Relaxed point defects in CaNi7O12 (Im-3)

Each is one defect in a periodic cell, named by the atoms that it adds and removes. Nearby atoms may have rearranged, and its site needn't be the most stable one. Unless it was free, the lattice is the bulk crystal's, which may come from another functional.

One interstitial O atom (Ca3Ni21O37, net moment 18 μB), relaxed in r2SCAN with the lattice free:
61
Lattice="-0.0973 -7.1227 -0.0607 -10.742 3.3847 -3.436 -21.3205 13.8314 -13.9432" pbc="T T T"
O -28.424 15.218 -16.212
O -29.743 10.229 -15.987
O -28.579 12.6 -15.894
O -25.055 8.741 -15.142
O -26.406 13.7 -15.033
O -22.472 11.749 -14.1
O -22.862 9.126 -14.049
Ni -24.943 10.204 -14.017
Ni -21.392 10.27 -13.975
Ni -24.882 13.817 -13.984
O -23.501 6.79 -12.953
O -24.78 11.651 -12.881
Ni -23.205 8.542 -12.263
Ni -23.084 12.118 -12.293
Ni -19.66 5.037 -12.201
Ni -19.594 8.574 -12.093
O -21.475 5.623 -11.92
O -22.563 10.365 -11.879
O -21.36 8.188 -11.576
O -19.953 10.378 -11.53
Ca -17.954 3.387 -10.577
O -16.258 7.878 -10.593
O -16.681 5.334 -10.526
O -19.249 5.558 -10.373
Ni -17.818 6.785 -10.422
O -19.036 8.208 -10.323
O -15.297 3.365 -9.091
O -14.303 5.751 -9.084
O -17.511 1.983 -8.909
Ni -15.76 8.593 -8.831
Ni -16.074 5.042 -8.721
O -16.707 6.748 -8.358
O -17.908 4.389 -8.321
O -13.174 1.854 -7.183
Ni -14.319 3.299 -7.061
O -12.892 4.506 -7.103
O -15.735 2.085 -6.981
Ni -10.756 3.357 -7.019
Ca -14.282 6.86 -6.996
Ni -10.685 6.915 -6.984
O -15.457 4.749 -6.915
O -12.27 -0.292 -5.952
O -10.83 1.903 -5.891
O -9.651 -0.28 -5.579
O -10.774 4.458 -5.546
Ni -12.592 1.503 -5.362
Ni -12.559 5.077 -5.264
Ni -9.19 -2.048 -5.16
Ni -8.987 1.556 -5.209
O -8.646 3.299 -4.545
O -7.526 -1.581 -4.373
Ni -7.299 -0.041 -3.365
O -9.334 0.977 -3.407
Ca -10.747 3.363 -3.449
Ni -7.147 3.399 -3.441
O -9.752 -1.667 -3.339
O -5.74 -3.616 -2.435
Ni -5.392 -1.876 -1.787
Ni -5.355 1.695 -1.723
O -3.579 -2.501 -1.543
O -2.438 -0.13 -1.514

One O vacancy (Ca4Ni28O47, net moment 26 μB), relaxed in r2SCAN:
79
Lattice="7.1152 7.1152 0 0 -7.1152 7.1152 7.1152 0 -7.1152" pbc="T T T"
O 10.766 2.454 -5.664
Ni 9.004 1.795 -5.364
Ni 12.476 5.394 -5.345
O 7.115 -0.971 -5.025
O 8.449 3.498 -4.86
O 12.943 3.6 -4.813
Ni 3.652 -0.007 -3.575
Ni 10.578 -0.007 -3.575
O 5.098 1.182 -3.585
O 9.132 1.182 -3.585
Ca 10.672 3.594 -3.558
O 11.894 5.665 -3.572
Ni 7.115 -3.563 -3.509
Ni 7.115 0.088 -3.489
O 11.774 1.425 -3.542
O 7.115 -1.371 -2.314
O 8.471 3.599 -2.327
O 12.892 3.508 -2.249
O 7.115 1.304 -2.124
Ni 5.336 -1.83 -1.79
Ni 8.895 -1.83 -1.79
Ni 12.422 1.736 -1.773
Ni 8.909 5.343 -1.789
Ni 5.353 1.791 -1.744
Ni 8.878 1.791 -1.744
O 10.673 4.722 -1.44
O 4.874 -0.061 -1.333
O 9.357 -0.061 -1.333
O 2.195 -0.042 -1.201
O 12.035 -0.042 -1.201
O 3.577 2.161 -1.191
O 10.653 2.161 -1.191
O 5.878 -4.994 0.026
O 8.352 -4.994 0.026
Ni 7.115 -3.61 0
O 5.845 -2.264 -0.016
O 8.385 -2.264 -0.016
Ni 3.611 -0.01 -0.002
Ca 7.115 -0.008 -0.006
Ni 10.62 -0.01 -0.002
O 5.842 2.268 0.039
O 8.388 2.268 0.039
Ni 3.609 3.58 -0.001
Ni 7.115 3.589 0.038
Ni 10.621 3.58 -0.001
O 5.837 4.91 -0.006
O 8.394 4.91 -0.006
O 3.546 -2.141 1.2
O 10.685 -2.141 1.2
O 5.008 0.048 1.196
O 9.222 0.048 1.196
O 2.386 0.061 1.362
O 11.845 0.061 1.362
O 3.465 -4.661 1.451
Ni 5.226 -5.321 1.751
Ni 5.332 -1.775 1.763
Ni 8.898 -1.775 1.763
Ni 1.754 -1.721 1.77
Ni 5.357 1.804 1.814
Ni 8.874 1.804 1.814
O 7.115 1.179 2.198
O 5.782 -3.617 2.255
O 1.287 -3.515 2.302
O 7.115 -1.441 2.341
Ni 7.115 -3.515 3.527
O 2.337 -1.45 3.543
O 4.869 -1.215 3.547
O 9.361 -1.215 3.547
O 2.456 -5.69 3.573
Ca 3.558 -3.521 3.557
Ni 7.115 -0.07 3.569
O 5.759 -3.517 4.788
O 7.115 1.278 4.817
O 1.338 -3.607 4.867
O 7.115 -1.241 4.966
Ni 1.809 -5.38 5.343
Ni 5.321 -1.772 5.326
O 3.557 -2.393 5.675
Ca 7.115 -0.029 6.991
